Relaxed surfaces of ZnAlSbTe (R3m)

Miller indices refer to the conventional cell with roughly a = 4.3 Å, c = 42.4 Å. A slab's termination, or an adsorbate's site, needn't be the most stable one. Unless it was free, the lattice is the bulk crystal's, which may come from another functional.

A (11-20) slab (10 Al, 10 Sb, 10 Te and 10 Zn atoms), relaxed in r2SCAN+rVV10:
40
Lattice="7.4999 0 0 2.5 14.1398 0 0 0 22.9402" pbc="T T F"
Sb 2.411 6.217 6.839
Sb 4.888 9.746 6.842
Te 7.505 2.598 6.991
Te 7.482 13.193 6.995
Zn 7.232 0.176 7.684
Zn 2.255 3.774 7.669
Al 4.687 7.199 7.662
Al 7.174 10.69 7.672
Zn 6.37 3.432 9.235
Al 1.405 6.91 9.207
Al 3.898 10.477 9.208
Zn 6.359 14.064 9.244
Te 3.861 2.522 9.317
Sb 6.38 6.051 9.301
Sb 8.881 9.61 9.319
Te 3.86 13.147 9.333
Te 7.585 2.54 11.47
Zn 2.604 3.459 11.47
Sb 2.578 6.081 11.47
Al 5.104 6.931 11.47
Sb 5.074 9.646 11.47
Al 7.596 10.499 11.47
Te 7.582 13.174 11.47
Zn 2.595 14.082 11.47
Te 3.861 2.522 13.623
Sb 6.38 6.051 13.64
Sb 8.881 9.61 13.621
Te 3.86 13.147 13.607
Zn 6.37 3.432 13.706
Al 1.405 6.91 13.733
Al 3.898 10.477 13.732
Zn 6.359 14.064 13.696
Zn 7.232 0.176 15.256
Zn 2.255 3.774 15.271
Al 4.687 7.199 15.278
Al 7.174 10.69 15.268
Te 7.505 2.598 15.949
Te 7.482 13.193 15.945
Sb 2.411 6.217 16.101
Sb 4.888 9.746 16.098

A (1 0 -1 16) slab (10 Al, 10 Sb, 10 Te and 10 Zn atoms), relaxed in r2SCAN+rVV10 with the first 8 atoms held:
40
Lattice="4.3301 0 0 0 24.4934 0 0 0 22.9994" pbc="T T F"
Te 2.165 4.576 11.495
Zn 0 6.125 11.47
Te 2.165 10.681 11.521
Zn 0 12.239 11.483
Sb 2.165 16.806 11.519
Al 0 18.329 11.53
Sb 2.165 22.949 11.492
Al 0 24.469 11.507
Sb 2.165 10.485 6.871
Sb 2.165 16.568 6.872
Te 2.165 4.487 7.037
Te 2.165 22.824 7.034
Al 0 17.825 7.629
Al 0 11.761 7.662
Zn 0 24.039 7.745
Zn 0 5.728 7.781
Zn 2.165 3.135 9.244
Zn 2.165 9.33 9.201
Al 2.165 15.309 9.28
Sb 0 19.876 9.306
Al 2.165 21.384 9.308
Te 0 1.571 9.351
Te 0 7.696 9.412
Sb 0 13.764 9.363
Sb 0 1.567 13.638
Te 0 7.694 13.616
Zn 2.165 9.323 13.734
Te 0 13.753 13.665
Zn 2.165 15.342 13.721
Sb 0 19.882 13.697
Al 2.165 3.099 13.752
Al 2.165 21.405 13.77
Al 0 5.691 15.247
Zn 0 11.786 15.291
Zn 0 17.864 15.338
Al 0 24.013 15.334
Te 2.165 10.531 16.028
Te 2.165 16.618 16.033
Sb 2.165 4.448 16.06
Sb 2.165 22.77 16.11

A (11-23) slab (10 Al, 10 Sb, 10 Te and 10 Zn atoms), relaxed in r2SCAN+rVV10 with the first 16 atoms held:
40
Lattice="7.4999 0 0 -1.25 14.3046 0 0 0 24.5859" pbc="T T F"
Te 3.75 12.092 10.355
Zn 6.25 12.996 10.493
Te 0 1.25 10.885
Zn 2.5 2.169 11.026
Sb 2.5 4.746 11.42
Al 5 5.607 11.552
Sb 5 8.274 11.96
Al 0 9.129 12.091
Te 0 11.764 12.495
Zn 2.5 12.668 12.633
Te 3.75 0.922 13.025
Zn 6.25 1.841 13.166
Sb 6.25 4.418 13.56
Al 1.25 5.279 13.692
Sb 1.25 7.946 14.1
Al 3.75 8.801 14.231
Sb 2.307 5.507 6.837
Sb 4.807 9.086 7.409
Al 4.443 6.454 7.817
Te -0.146 12.441 8.141
Al -0.411 9.841 8.402
Te 3.527 1.681 8.611
Zn 2.085 13.483 8.931
Al 1.396 5.839 9.218
Sb 6.281 5.139 9.254
Zn 5.786 2.617 9.393
Al 3.796 9.434 9.834
Sb 1.295 8.504 9.857
Te 3.745 11.464 14.625
Zn 6.299 12.282 14.778
Te 0.181 0.606 15.052
Zn 2.732 1.888 15.294
Al 4.565 5.365 15.349
Al -0.481 8.745 15.848
Sb 2.276 4.31 16.006
Zn 2.036 12.291 16.385
Zn 5.678 0.561 16.464
Sb 4.721 7.756 16.512
Te -0.185 11.119 16.938
Te 3.484 0.309 17.498

A (1 0 -1 10) slab (8 Al, 8 Sb, 8 Te and 8 Zn atoms), relaxed in r2SCAN+rVV10 with the first 14 atoms held:
32
Lattice="4.3301 0 0 0 18.8728 0 0 0 24.4953" pbc="T T F"
Te 0 10.879 9.973
Al 0 2.946 10.313
Zn 2.165 12.403 10.294
Te 2.165 7.426 11.357
Sb 0 16.84 11.377
Zn 0 8.94 11.687
Al 2.165 18.321 11.736
Sb 0 3.953 12.759
Te 2.165 13.362 12.783
Al 2.165 5.429 13.122
Zn 0 14.887 13.103
Sb 2.165 0.451 14.186
Te 0 9.91 14.166
Zn 2.165 11.423 14.497
Sb 0 17.692 6.848
Te 2.165 8.188 7.063
Al 2.165 18.705 7.899
Zn 0 9.193 8.002
Te 0 4.795 8.478
Sb 2.165 14.332 8.571
Zn 2.165 6.24 8.846
Al 0 15.834 8.823
Sb 2.165 1.463 9.999
Al 0 1.957 14.625
Zn 2.165 17.101 15.404
Sb 2.165 6.457 15.647
Te 0 15.705 15.746
Al 0 7.92 15.863
Zn 0 13.311 16.724
Al 2.165 4.06 16.79
Te 2.165 11.983 17.107
Sb 0 2.667 17.248
